Relaxed structures from a DFT study of interstitial Mg in HfZrO4 (P-1)

They can include metastable forms and reference structures, such as a clean host or a free molecule. Learned potentials proposed many of the starting structures, and made any amorphous part.

A periodic cell (Hf24MgO96Zr24, charge +1, atomic moments summing to 0.8 μB), relaxed in r2SCAN:
145
Lattice="4.2063 -10.4216 -5.2528 -4.2767 -10.3946 5.2606 -6.9153 -0.0147 -10.4522" pbc="T T T"
Zr -3.594 -10.67 -14.161
O -2.487 -9.09 -12.956
O -4.279 -6.088 -12.253
O -4.325 -11.327 -12.248
Zr -0.908 -10.238 -11.972
Hf -3.174 -12.844 -11.536
Hf -3.124 -7.614 -11.545
O -4.844 -8.676 -11.261
O -4.876 -13.972 -11.223
O -1.593 -11.733 -10.571
O -6.613 -16.843 -10.543
O -6.699 -11.698 -10.545
O -6.69 -6.492 -10.537
O -6.663 -1.287 -10.55
Mg -4.785 -15.806 -10.369
O -2.038 -9.163 -10.349
O -3.891 -17.335 -9.626
O -3.913 -12.186 -9.632
O -3.87 -6.962 -9.645
Hf -5.661 -13.18 -9.364
Hf -5.591 -8.03 -9.36
Hf -0.468 -8.047 -9.381
Hf -5.577 -2.835 -9.351
Hf -5.641 -18.511 -9.317
Zr -7.865 -15.831 -8.915
Zr -2.702 -10.652 -8.937
Zr -7.841 -10.633 -8.909
Zr -7.828 -5.428 -8.894
Zr -2.673 -5.442 -8.932
Zr -2.506 -15.863 -8.815
O -4.449 -14.828 -8.723
O -4.434 -9.554 -8.658
O 0.694 -9.572 -8.682
O -4.417 -4.353 -8.649
O -1.119 -11.793 -7.96
O -1.095 -6.589 -7.955
O -6.247 -16.991 -7.944
O -6.255 -11.763 -7.932
O -6.246 -6.58 -7.921
O -6.218 -1.38 -7.936
O -6.721 -14.26 -7.728
O -1.6 -14.282 -7.726
O -6.73 -9.065 -7.708
O -1.606 -9.076 -7.728
O -6.728 -3.868 -7.697
O -3.389 -16.494 -6.994
O -8.55 -11.293 -6.989
O -3.422 -11.293 -7.02
O 1.714 -11.296 -7.035
O -3.402 -6.098 -7.012
O -8.556 -6.054 -6.936
Zr -0.012 -10.195 -6.765
Zr -5.162 -15.421 -6.729
Zr -5.142 -10.202 -6.731
Zr -5.125 -4.999 -6.728
Hf -2.263 -18.046 -6.274
Hf -7.386 -12.809 -6.282
Hf -2.262 -12.806 -6.313
Hf -7.336 -7.635 -6.303
Hf -2.219 -7.604 -6.312
O -3.982 -13.879 -6.064
O 1.182 -8.656 -6.066
O -3.996 -19.099 -6.024
O -9.107 -13.878 -5.999
O -9.064 -8.684 -5.972
O -3.941 -8.687 -6.022
O -3.948 -3.473 -6.024
O -0.692 -11.683 -5.351
O -5.825 -16.901 -5.323
O -0.689 -16.902 -5.338
O -5.813 -11.698 -5.32
O -5.773 -6.506 -5.288
O -0.642 -6.49 -5.344
O -1.155 -14.338 -5.172
O -6.295 -14.348 -5.103
O -6.272 -9.138 -5.095
O -1.122 -9.134 -5.113
O -6.271 -3.971 -5.078
O -1.13 -3.941 -5.111
O -3.026 -17.397 -4.4
O -8.131 -12.161 -4.383
O -2.998 -12.167 -4.415
O 2.123 -12.136 -4.444
O -2.96 -6.968 -4.403
O 2.193 -6.969 -4.437
O -2.964 -1.763 -4.404
Hf 0.372 -13.158 -4.2
Hf -4.724 -13.236 -4.129
Hf -4.674 -8.05 -4.131
Hf 0.438 -8.019 -4.142
Hf -4.673 -2.817 -4.13
Zr -1.843 -15.826 -3.741
Zr -6.928 -10.649 -3.675
Zr -1.8 -10.626 -3.701
Zr -1.777 -5.434 -3.704
O -3.621 -14.793 -3.457
O 1.533 -14.708 -3.495
O -3.536 -9.557 -3.42
O -8.658 -9.548 -3.381
O 1.611 -9.524 -3.432
O -3.532 -4.364 -3.425
O -0.28 -17.076 -2.731
O -5.348 -11.777 -2.704
O -0.194 -11.711 -2.731
O -5.258 -6.604 -2.664
O -0.181 -6.565 -2.725
O -0.955 -14.094 -2.629
O -0.753 -19.508 -2.472
O -5.875 -14.259 -2.466
O -5.842 -9.064 -2.474
O -0.709 -9.041 -2.495
O -0.688 -3.854 -2.489
Zr 0.531 -15.355 -1.816
O -7.657 -11.295 -1.754
O -2.523 -11.256 -1.781
O -2.468 -6.065 -1.76
O -2.47 -16.418 -1.744
Zr -4.264 -15.385 -1.498
Zr -4.262 -10.194 -1.493
Zr 0.874 -10.178 -1.52
Zr -4.185 -4.98 -1.462
Zr 0.889 -4.988 -1.506
Hf -1.373 -18.023 -1.067
Hf -6.488 -12.807 -1.051
Hf -1.381 -12.768 -1.071
Hf -1.332 -7.596 -1.062
Hf -1.305 -2.381 -1.081
O -3.107 -13.843 -0.792
O -3.058 -8.669 -0.79
O -3.038 -3.426 -0.813
O -4.927 -11.686 -0.079
O -0.278 -19.524 0.142
O -0.324 -14.319 0.087
O -5.384 -9.137 0.146
O -0.249 -9.128 0.127
O -0.24 -3.924 0.137
O -2.126 -12.124 0.835
O -2.105 -6.934 0.846
Hf -3.838 -13.216 1.117
Hf -3.817 -8.039 1.103
Zr -6.047 -10.632 1.566
O -2.667 -14.732 1.82
O -2.64 -9.522 1.836
O -4.458 -11.763 2.541
Zr -3.359 -10.18 3.749

A periodic cell (Hf24MgO96Zr24, charge +2), relaxed in r2SCAN:
145
Lattice="4.2063 -10.4216 -5.2528 -4.2767 -10.3946 5.2606 -6.9153 -0.0147 -10.4522" pbc="T T T"
Zr -3.598 -10.651 -14.166
O -2.514 -9.081 -12.969
O -4.328 -6.115 -12.258
O -4.324 -11.304 -12.222
Zr -0.92 -10.212 -12.002
Hf -3.176 -12.84 -11.554
Hf -3.157 -7.623 -11.553
O -4.939 -13.882 -11.291
O -4.86 -8.697 -11.255
O -6.742 -16.922 -10.554
O -6.761 -11.716 -10.576
O -1.627 -11.701 -10.556
O -6.701 -6.512 -10.561
O -6.679 -1.297 -10.562
O -2.041 -9.136 -10.362
O -2.093 -14.366 -10.329
O -3.938 -17.392 -9.662
O -3.931 -12.233 -9.598
O -3.892 -6.975 -9.647
Hf -5.849 -13.251 -9.489
Hf -5.666 -18.459 -9.364
Hf -5.609 -8.048 -9.363
Hf -0.47 -8.022 -9.392
Hf -5.601 -2.831 -9.366
Zr -2.73 -15.938 -8.981
Zr -7.905 -15.874 -8.913
Zr -7.876 -10.642 -8.923
Zr -2.66 -10.575 -8.948
Zr -7.81 -5.458 -8.922
Zr -2.713 -5.446 -8.94
O -4.515 -14.742 -8.694
O -4.421 -9.574 -8.655
O 0.701 -9.528 -8.675
O -4.438 -4.35 -8.655
Mg -3.6 -13.236 -7.987
O -6.253 -11.82 -7.969
O -1.12 -6.577 -7.969
O -6.287 -16.986 -7.938
O -1.079 -11.745 -7.92
O -6.244 -6.596 -7.946
O -6.231 -1.38 -7.935
O -6.804 -14.288 -7.745
O -1.778 -14.161 -7.724
O -6.728 -9.097 -7.715
O -1.625 -9.067 -7.742
O -6.744 -3.868 -7.702
O -3.42 -11.442 -7.072
O -3.481 -16.504 -7.05
O -8.563 -11.293 -7.007
O 1.718 -11.279 -7.026
O -8.546 -6.104 -6.998
O -3.426 -6.092 -7.019
Zr 0.009 -10.162 -6.763
Zr -5.234 -15.454 -6.728
Zr -5.157 -10.219 -6.742
Zr -5.151 -4.993 -6.734
Hf -2.295 -18.006 -6.316
Hf -7.417 -12.817 -6.307
Hf -7.386 -7.633 -6.314
Hf -2.252 -7.6 -6.311
O -3.966 -13.848 -6.102
Hf -2.047 -12.739 -6.068
O -4.007 -19.084 -6.028
O -9.127 -13.887 -6.008
O 1.117 -13.85 -6.042
O -9.108 -8.69 -6.011
O -3.946 -8.731 -6.024
O 1.162 -8.653 -6.048
O -3.973 -3.461 -6.024
O -5.86 -16.904 -5.323
O -0.728 -16.88 -5.348
O -5.824 -11.709 -5.346
O -5.817 -6.515 -5.337
O -0.689 -6.482 -5.345
O -0.593 -11.621 -5.248
O -6.292 -14.351 -5.116
O -1.144 -14.318 -5.081
O -6.285 -9.153 -5.11
O -1.163 -9.116 -5.118
O -1.171 -3.935 -5.121
O -3.047 -17.341 -4.429
O -8.146 -12.166 -4.402
O 2.158 -12.185 -4.397
O -2.995 -12.122 -4.38
O 2.124 -6.97 -4.436
O -3.019 -6.941 -4.423
O -2.988 -1.736 -4.419
Hf -4.753 -13.222 -4.142
Hf 0.466 -13.237 -4.076
Hf -4.72 -8.04 -4.136
Hf 0.405 -8.017 -4.145
Hf -4.692 -2.793 -4.134
Zr -1.852 -15.843 -3.692
Zr -6.965 -10.64 -3.697
Zr -1.822 -5.427 -3.71
Zr -1.796 -10.568 -3.642
O 1.574 -14.783 -3.441
O -3.574 -14.727 -3.449
O 1.568 -9.552 -3.439
O -8.695 -9.545 -3.406
O -3.549 -9.522 -3.406
O -3.599 -4.335 -3.407
O -0.263 -16.98 -2.73
O -5.372 -11.767 -2.726
O -0.242 -11.775 -2.694
O -0.254 -6.564 -2.73
O -5.367 -6.543 -2.722
O -0.761 -19.465 -2.496
O -5.885 -14.251 -2.493
O -0.739 -14.267 -2.503
O -5.867 -9.039 -2.488
O -0.726 -9.049 -2.486
O -0.734 -3.852 -2.498
O -2.568 -16.483 -1.788
O -7.678 -11.281 -1.769
O -2.556 -11.255 -1.767
O -2.545 -6.06 -1.769
Zr -4.313 -15.393 -1.51
Zr 0.831 -15.44 -1.538
Zr -4.299 -10.173 -1.496
Zr 0.864 -10.19 -1.519
Zr -4.25 -4.978 -1.499
Zr 0.858 -4.988 -1.521
Hf -1.391 -18.005 -1.081
Hf -6.512 -12.794 -1.066
Hf -1.436 -12.804 -1.116
Hf -1.369 -7.59 -1.067
Hf -1.337 -2.391 -1.08
O -3.144 -13.858 -0.814
O -3.091 -8.657 -0.794
O -4.95 -11.679 -0.093
O -0.313 -19.545 0.123
O -0.377 -14.379 0.073
O -5.411 -9.114 0.136
O -0.269 -9.141 0.12
O -0.254 -3.935 0.118
O -2.126 -12.176 0.823
O -2.109 -6.95 0.825
Hf -3.865 -13.223 1.11
Hf -3.834 -8.015 1.103
Zr -6.055 -10.618 1.55
O -2.711 -14.749 1.81
O -2.672 -9.535 1.807
O -4.479 -11.762 2.524
Zr -3.393 -10.187 3.737

A periodic cell (Hf12MgO48Zr12, atomic moments summing to 1.6 μB), relaxed in r2SCAN:
73
Lattice="-6.0065 5.1987 -5.2178 -6.0416 -5.2094 -5.2139 -3.3502 0.0228 10.493" pbc="T T T"
O -8.449 -0.829 -6.943
Zr -10.257 0.172 -6.678
Hf -7.314 -2.38 -6.284
Hf -7.366 2.847 -6.311
O -9.093 1.778 -6.001
O -10.806 -1.246 -5.159
O -6.173 -3.876 -5.119
O -11.479 1.257 -5.1
O -6.339 1.377 -4.977
O -8.008 -1.811 -4.353
O -8.191 3.533 -4.405
Hf -9.979 2.409 -4.192
Hf -9.752 -2.816 -4.048
Zr -6.839 -0.303 -3.698
Zr -12.009 -0.209 -3.604
O -8.642 0.817 -3.446
O -5.059 4.015 -2.77
O -5.278 -1.348 -2.693
Hf -7.579 2.499 -2.74
O -10.406 -1.355 -2.6
O -5.796 -3.802 -2.483
O -10.945 1.361 -2.45
O -5.842 1.41 -2.437
O -7.61 -0.839 -1.751
O -2.517 -0.833 -1.772
O -7.536 4.269 -1.756
O -12.7 -0.803 -1.647
Zr -4.222 0.287 -1.475
Zr -9.386 0.192 -1.434
Zr -14.454 0.263 -1.449
Hf -6.469 -2.376 -1.07
O -8.185 -3.438 -0.756
O -8.127 1.821 -0.838
O -2.988 1.77 -0.767
Mg -6.275 2.777 -0.449
O -4.928 -1.266 -0.106
O -9.981 -1.253 -0.026
O -5.24 1.248 0.24
O -10.446 1.303 0.162
O -12.281 -1.711 0.896
O -7.185 -1.736 0.865
O -7.212 3.502 1.068
Hf -8.909 -2.79 1.162
Hf -8.919 2.461 1.159
Zr -0.747 -0.128 1.539
Zr -11.126 -0.182 1.61
Zr -6.02 -0.19 1.572
O -7.761 0.89 1.814
O -7.747 -4.293 1.87
O -2.552 0.884 1.874
O -12.8 0.959 1.888
O -4.456 -1.325 2.532
O -9.578 3.898 2.549
O -9.524 -1.32 2.571
O -10.061 -3.806 2.793
O -10.026 1.416 2.817
O -4.888 1.373 2.817
O -6.726 -0.816 3.501
Zr -3.291 0.247 3.75
Zr -8.44 0.277 3.768
Hf -5.538 -2.341 4.181
Hf -5.528 2.839 4.221
O -7.239 -3.408 4.477
O -7.297 1.808 4.483
O -3.957 -1.243 5.15
O -9.131 3.978 5.127
O -9.076 -1.2 5.171
O -4.448 1.315 5.404
O -6.274 -1.677 6.08
Hf -7.964 -2.775 6.383
Hf -8.016 2.514 6.393
Zr -5.131 -0.145 6.805
O -6.876 0.946 7.102

A periodic cell (Hf12MgO48Zr12, charge +2), relaxed in r2SCAN:
73
Lattice="-6.0065 5.1987 -5.2178 -6.0416 -5.2094 -5.2139 -3.3502 0.0228 10.493" pbc="T T T"
O -8.484 -0.883 -7.013
Zr -10.27 0.193 -6.72
Hf -7.391 -2.432 -6.284
Hf -7.378 2.775 -6.273
O -9.096 1.719 -6.011
O -10.932 -1.277 -5.313
O -6.266 -3.953 -5.119
O -11.414 1.273 -5.073
O -6.278 1.257 -5.081
O -8.108 -1.765 -4.397
O -8.109 3.434 -4.387
Hf -9.851 -2.799 -4.126
Hf -9.824 2.373 -4.106
Zr -12.074 -0.199 -3.676
Zr -6.923 -0.243 -3.681
O -8.672 0.848 -3.397
O -5.346 -1.384 -2.7
O -10.513 -1.335 -2.709
O -5.313 3.833 -2.706
O -5.84 -3.862 -2.476
O -5.843 1.344 -2.475
O -10.986 1.389 -2.434
O -2.521 -0.89 -1.764
O -12.825 -0.841 -1.755
O -7.628 4.325 -1.779
O -7.647 -0.893 -1.742
Zr -9.354 0.213 -1.499
Zr -4.259 0.207 -1.502
Zr -14.585 0.147 -1.448
Hf -6.462 2.812 -1.068
Hf -6.469 -2.41 -1.046
O -8.231 -3.481 -0.815
O -8.191 1.748 -0.758
O -3.075 1.749 -0.816
O -10.085 -1.298 -0.113
O -4.933 -1.28 -0.071
O -5.38 1.283 0.12
O -10.466 1.261 0.192
Hf -9.182 -2.883 0.882
O -12.335 -1.783 0.865
O -7.26 -1.785 0.911
O -7.196 3.478 0.859
Hf -8.876 2.375 1.17
Zr -5.998 -0.177 1.526
Zr -0.906 -0.236 1.529
Zr -11.186 -0.233 1.585
O -12.904 0.837 1.813
O -2.647 0.861 1.776
O -7.82 -4.2 1.872
O -7.738 0.861 1.868
O -9.448 -1.47 2.546
O -4.429 -1.352 2.55
O -9.562 3.829 2.584
O -10.15 -3.88 2.735
O -4.957 1.373 2.704
Mg -7.605 -2.409 2.789
O -10.063 1.325 2.797
O -6.705 -0.896 3.514
Zr -3.364 0.19 3.659
Zr -8.508 0.281 3.805
Hf -5.644 2.835 4.107
Hf -5.387 -2.4 4.323
O -7.306 -3.408 4.413
O -7.342 1.786 4.443
O -9.126 -1.279 5.163
O -3.939 -1.261 5.206
O -9.144 3.914 5.191
O -4.595 1.216 5.266
O -6.294 -1.8 6.121
Hf -8.064 -2.809 6.374
Hf -8.049 2.397 6.388
Zr -5.178 -0.236 6.824
O -6.91 0.84 7.049

A periodic cell (Hf12MgO48Zr12, charge +2), relaxed in HSE06:
73
Lattice="-6.0065 5.1987 -5.2178 -6.0416 -5.2094 -5.2139 -3.3502 0.0228 10.493" pbc="T T T"
O -8.567 -0.857 -7.059
Zr -10.29 0.181 -6.705
Hf -7.416 -2.37 -6.349
O -9.029 1.78 -6.087
Hf -7.102 2.888 -6.056
O -10.911 -1.269 -5.3
O -6.345 -3.944 -5.163
O -11.351 1.274 -5.103
O -6.203 1.293 -5.058
O -8.096 -1.732 -4.423
O -8.054 3.498 -4.363
Hf -9.828 -2.81 -4.105
Hf -9.819 2.412 -4.129
Zr -12.031 -0.203 -3.672
Zr -6.936 -0.21 -3.673
O -8.626 0.9 -3.418
O -5.316 -1.376 -2.744
O -10.459 -1.33 -2.703
O -5.302 3.852 -2.666
O -5.841 -3.855 -2.509
O -5.764 1.326 -2.464
O -10.931 1.375 -2.474
O -2.477 -1 -1.838
O -7.633 -0.848 -1.794
O -7.618 4.349 -1.752
O -12.746 -0.82 -1.749
Zr -9.365 0.244 -1.497
Zr -4.216 0.2 -1.5
Zr -14.461 0.26 -1.512
Hf -6.466 -2.37 -1.072
Hf -6.44 2.803 -1.051
O -8.183 -3.444 -0.781
O -3.055 1.72 -0.814
O -8.185 1.755 -0.772
O -4.877 -1.262 -0.106
O -10.015 -1.245 -0.098
O -5.356 1.272 0.143
O -10.512 1.296 0.16
O -7.19 -1.702 0.83
O -7.171 3.477 0.849
O -12.295 -1.748 0.869
Hf -8.911 -2.772 1.1
Hf -8.899 2.436 1.112
Zr -11.132 -0.254 1.513
Zr -6.02 -0.189 1.548
Zr -0.879 -0.174 1.603
O -7.746 -4.302 1.821
O -12.922 0.923 1.812
O -2.605 0.891 1.835
O -7.79 0.89 1.854
O -9.589 -1.286 2.519
O -4.455 -1.324 2.517
Mg -12.031 2.436 2.526
O -9.504 3.916 2.585
O -10.068 -3.815 2.734
O -4.923 1.367 2.747
O -10.182 1.486 2.774
O -6.753 -0.816 3.49
Zr -3.335 0.248 3.728
Zr -8.453 0.258 3.731
Hf -5.549 2.838 4.142
Hf -5.57 -2.365 4.16
O -7.343 -3.388 4.42
O -7.308 1.794 4.46
O -9.177 -1.226 5.121
O -4.022 -1.234 5.16
O -4.452 1.31 5.347
O -9.001 4.029 5.266
O -6.325 -1.759 6.122
Hf -8.252 -2.774 6.211
Hf -7.951 2.398 6.429
Zr -5.054 -0.123 6.771
O -6.799 0.865 7.09

A periodic cell (Hf12MgO48Zr12, charge +1, net moment 1 μB), relaxed in HSE06:
73
Lattice="-6.0065 5.1987 -5.2178 -6.0416 -5.2094 -5.2139 -3.3502 0.0228 10.493" pbc="T T T"
O -8.472 -0.824 -6.96
Zr -10.252 0.207 -6.693
Hf -7.367 -2.419 -6.261
Hf -7.35 2.801 -6.256
O -9.106 1.754 -6
O -10.911 -1.282 -5.298
O -6.266 -3.931 -5.06
O -11.401 1.257 -5.065
O -6.314 1.267 -5.114
O -8.071 -1.767 -4.385
O -8.104 3.467 -4.363
Hf -4.721 -2.888 -4.062
Hf -9.843 -2.817 -4.095
Hf -9.831 2.381 -4.096
Zr -12.047 -0.233 -3.662
Zr -6.937 -0.219 -3.664
O -8.656 0.847 -3.402
O -10.475 -1.358 -2.694
O -5.325 -1.359 -2.693
O -5.338 3.857 -2.676
O -10.958 1.336 -2.473
O -5.789 1.341 -2.483
O -5.845 -3.865 -2.446
O -7.644 -0.875 -1.765
O -2.483 -0.852 -1.754
O -7.648 4.331 -1.76
O -12.765 -0.886 -1.733
Zr -9.382 0.192 -1.492
Zr -4.245 0.198 -1.488
Zr -14.448 0.221 -1.414
Hf -6.452 2.811 -1.059
Hf -6.471 -2.388 -1.04
O -8.207 -3.474 -0.76
O -8.187 1.739 -0.803
O -3.061 1.747 -0.82
O -10.05 -1.292 -0.078
O -4.91 -1.262 -0.067
O -10.501 1.259 0.093
O -5.362 1.263 0.154
O -7.196 3.474 0.826
O -12.379 -1.76 0.879
O -7.226 -1.729 0.866
Hf -8.934 -2.832 1.125
Hf -8.937 2.416 1.064
Zr -11.169 -0.213 1.553
Zr -6.038 -0.211 1.59
Zr -0.918 -0.219 1.569
O -7.784 0.89 1.791
O -2.632 0.874 1.834
O -7.766 -4.339 1.874
O -12.934 0.82 1.858
O -9.636 -1.455 2.546
O -4.476 -1.351 2.555
O -10.292 1.502 2.642
O -9.472 3.864 2.597
O -10.059 -3.897 2.835
O -4.938 1.343 2.776
O -6.789 -0.836 3.53
Zr -8.799 0.256 3.463
Zr -3.353 0.225 3.739
Hf -5.559 -2.418 4.156
Hf -5.595 2.789 4.199
O -7.288 -3.461 4.51
O -7.309 1.66 4.512
O -4.004 -1.272 5.18
O -9.045 -1.198 5.196
O -9.124 3.957 5.21
Mg -7.209 -0.168 5.367
O -4.484 1.235 5.413
O -6.309 -1.691 6.104
Hf -8.079 2.458 6.377
Zr -4.947 -0.213 6.939
O -6.867 0.81 7.023

A periodic cell (Hf12MgO48Zr12), relaxed in HSE06:
73
Lattice="-6.0065 5.1987 -5.2178 -6.0416 -5.2094 -5.2139 -3.3502 0.0228 10.493" pbc="T T T"
O -8.491 -0.838 -6.965
Zr -10.256 0.201 -6.691
Hf -7.355 -2.403 -6.269
Hf -7.342 2.794 -6.262
O -9.109 1.745 -6.004
O -10.916 -1.282 -5.293
O -6.288 -3.94 -5.071
O -11.404 1.257 -5.063
O -6.318 1.274 -5.102
O -8.071 -1.76 -4.382
O -8.107 3.464 -4.362
Hf -9.835 -2.816 -4.102
Hf -9.83 2.383 -4.102
Zr -12.058 -0.237 -3.655
Zr -6.929 -0.22 -3.664
O -8.655 0.85 -3.401
O -10.468 -1.361 -2.694
O -5.332 -1.37 -2.693
O -5.345 3.845 -2.664
O -10.953 1.339 -2.475
O -5.811 1.335 -2.471
O -5.849 -3.873 -2.445
O -7.644 -0.876 -1.766
O -7.65 4.329 -1.762
O -12.746 -0.867 -1.725
O -2.484 -0.862 -1.74
Zr -9.377 0.204 -1.49
Zr -4.228 0.198 -1.49
Zr -14.487 0.204 -1.435
Hf -6.47 -2.39 -1.043
Hf -6.467 2.808 -1.045
O -8.193 -3.469 -0.768
O -8.189 1.731 -0.797
O -3.051 1.749 -0.818
O -10.047 -1.275 -0.076
O -4.912 -1.263 -0.072
O -10.513 1.261 0.097
O -5.357 1.265 0.152
O -7.2 3.475 0.83
O -12.372 -1.769 0.888
O -7.221 -1.721 0.866
Hf -8.937 -2.82 1.123
Hf -8.978 2.443 1.082
Zr -11.184 -0.211 1.549
Zr -6.047 -0.2 1.581
Zr -0.922 -0.223 1.569
O -7.791 0.906 1.795
O -2.635 0.875 1.832
O -7.78 -4.352 1.851
O -12.961 0.788 1.852
O -9.639 -1.4 2.529
O -4.488 -1.345 2.539
O -10.324 1.469 2.647
O -9.376 3.807 2.651
O -10.027 -3.818 2.825
O -4.944 1.349 2.767
O -6.783 -0.827 3.529
Zr -8.774 0.283 3.49
Zr -3.359 0.232 3.747
Hf -5.578 -2.424 4.163
Hf -5.587 2.799 4.203
O -7.304 -3.474 4.481
O -7.29 1.663 4.528
O -3.984 -1.277 5.135
O -9.047 -1.193 5.192
O -9.128 3.954 5.232
Mg -7.123 -0.172 5.377
O -4.443 1.278 5.382
O -6.342 -1.777 6.098
Hf -8.068 -2.875 6.405
Hf -8.077 2.447 6.388
Zr -4.933 -0.216 6.941
O -6.907 0.81 7.04

A periodic cell (Hf12MgO48Zr12, charge -1, net moment 1 μB), relaxed in HSE06:
73
Lattice="-6.0065 5.1987 -5.2178 -6.0416 -5.2094 -5.2139 -3.3502 0.0228 10.493" pbc="T T T"
Mg -10.458 0.226 -7.28
O -8.613 -0.807 -6.973
Hf -7.384 -2.389 -6.335
Hf -7.4 2.836 -6.305
O -9.111 1.712 -6.014
O -10.941 -1.327 -5.305
O -6.316 -3.928 -5.188
O -6.237 1.324 -5.101
O -11.538 1.4 -5.081
Zr -9.194 -0.119 -4.993
O -8.157 3.527 -4.461
O -8.085 -1.867 -4.351
Hf -9.928 2.496 -4.107
Zr -12.034 -0.129 -3.711
Zr -6.839 -0.17 -3.595
O -8.568 1.073 -3.342
O -10.332 -1.216 -2.826
O -5.429 3.867 -2.792
O -5.258 -1.377 -2.675
O -5.964 -3.809 -2.618
O -5.781 1.402 -2.455
O -10.966 1.413 -2.437
O -12.747 -0.809 -1.78
O -7.643 -0.806 -1.761
O -2.531 -0.846 -1.827
O -7.686 4.358 -1.8
Zr -4.263 0.227 -1.512
Zr -14.518 0.26 -1.516
Zr -9.368 0.29 -1.47
Hf -6.473 -2.411 -1.107
Hf -6.469 2.887 -1.074
O -8.266 -3.407 -0.82
O -3.082 1.742 -0.819
O -8.179 1.777 -0.755
O -10.074 -1.204 -0.104
O -4.945 -1.222 -0.091
O -5.421 1.259 0.129
O -10.502 1.333 0.153
O -7.279 -1.67 0.818
O -7.226 3.542 0.812
O -12.352 -1.706 0.873
Hf -8.98 -2.767 1.102
Hf -3.856 2.313 1.1
Hf -8.934 2.461 1.113
Zr -6.119 -0.182 1.533
Zr -0.951 -0.19 1.474
Zr -11.203 -0.132 1.56
O -12.899 0.936 1.653
O -7.815 -4.274 1.81
O -2.714 0.806 1.793
O -7.802 0.936 1.85
O -9.641 -1.3 2.534
O -4.544 -1.268 2.54
O -9.59 3.909 2.517
O -10.116 -3.811 2.74
O -10.105 1.394 2.778
O -4.968 1.442 2.752
O -6.817 -0.802 3.454
Zr -3.377 0.258 3.724
Zr -8.529 0.28 3.76
Hf -5.634 -2.326 4.165
Hf -5.601 2.875 4.174
O -7.37 -3.38 4.373
O -7.307 1.802 4.442
O -9.157 -1.227 5.133
O -4.039 -1.216 5.128
O -9.15 3.981 5.115
O -4.513 1.32 5.357
O -6.362 -1.674 6.044
Hf -8.121 -2.756 6.308
Hf -8.054 2.448 6.353
Zr -5.177 -0.175 6.763
O -6.894 0.904 7.048

A periodic cell (Hf12MgO48Zr12, charge -2), relaxed in HSE06:
73
Lattice="-6.0065 5.1987 -5.2178 -6.0416 -5.2094 -5.2139 -3.3502 0.0228 10.493" pbc="T T T"
Mg -10.451 0.204 -7.257
O -8.642 -0.84 -7.009
Hf -7.391 -2.364 -6.306
Hf -7.423 2.828 -6.294
O -9.153 1.68 -6.005
O -10.923 -1.31 -5.342
O -6.301 -3.947 -5.191
O -6.226 1.319 -5.102
Zr -9.148 -0.147 -4.957
O -8.168 3.5 -4.465
O -8.031 -1.936 -4.293
Hf -9.974 2.421 -4.128
Zr -11.967 -0.093 -3.744
Zr -6.797 -0.188 -3.597
O -8.533 1.07 -3.339
O -10.293 -1.204 -2.853
O -5.438 3.87 -2.809
O -5.224 -1.397 -2.663
O -5.967 -3.824 -2.619
O -5.766 1.416 -2.451
O -10.972 1.41 -2.413
O -12.739 -0.814 -1.798
O -7.631 -0.775 -1.755
O -2.534 -0.85 -1.822
O -7.688 4.366 -1.801
Zr -4.274 0.227 -1.502
Zr -14.509 0.264 -1.532
Zr -9.354 0.301 -1.48
Hf -6.495 -2.396 -1.128
Hf -6.462 2.899 -1.069
O -8.307 -3.381 -0.844
O -3.072 1.733 -0.811
O -8.175 1.788 -0.751
O -10.087 -1.195 -0.114
O -4.959 -1.208 -0.087
O -5.684 -3.713 0.149
O -5.43 1.266 0.127
O -10.489 1.341 0.163
O -7.322 -1.621 0.807
O -7.209 3.551 0.806
O -12.361 -1.699 0.857
Hf -8.984 -2.765 1.102
Hf -3.838 2.323 1.092
Hf -8.916 2.472 1.114
Zr -6.112 -0.185 1.529
Zr -0.965 -0.203 1.461
Zr -11.204 -0.136 1.564
O -12.892 0.938 1.672
O -7.818 -4.25 1.814
O -2.736 0.77 1.781
O -7.797 0.953 1.863
O -9.638 -1.287 2.539
O -4.562 -1.281 2.543
O -9.591 3.912 2.513
O -10.122 -3.797 2.749
O -4.969 1.452 2.749
O -10.115 1.392 2.788
O -6.825 -0.809 3.453
Zr -3.386 0.257 3.713
Zr -8.532 0.28 3.759
Hf -5.629 -2.321 4.171
Hf -5.606 2.884 4.164
O -7.353 -3.397 4.387
O -7.302 1.797 4.444
O -9.112 -1.242 5.137
O -4.035 -1.209 5.129
O -9.159 3.966 5.101
O -4.524 1.319 5.363
O -6.354 -1.675 6.051
Hf -8.124 -2.772 6.317
Hf -8.055 2.447 6.353
Zr -5.175 -0.172 6.768
O -6.892 0.904 7.051
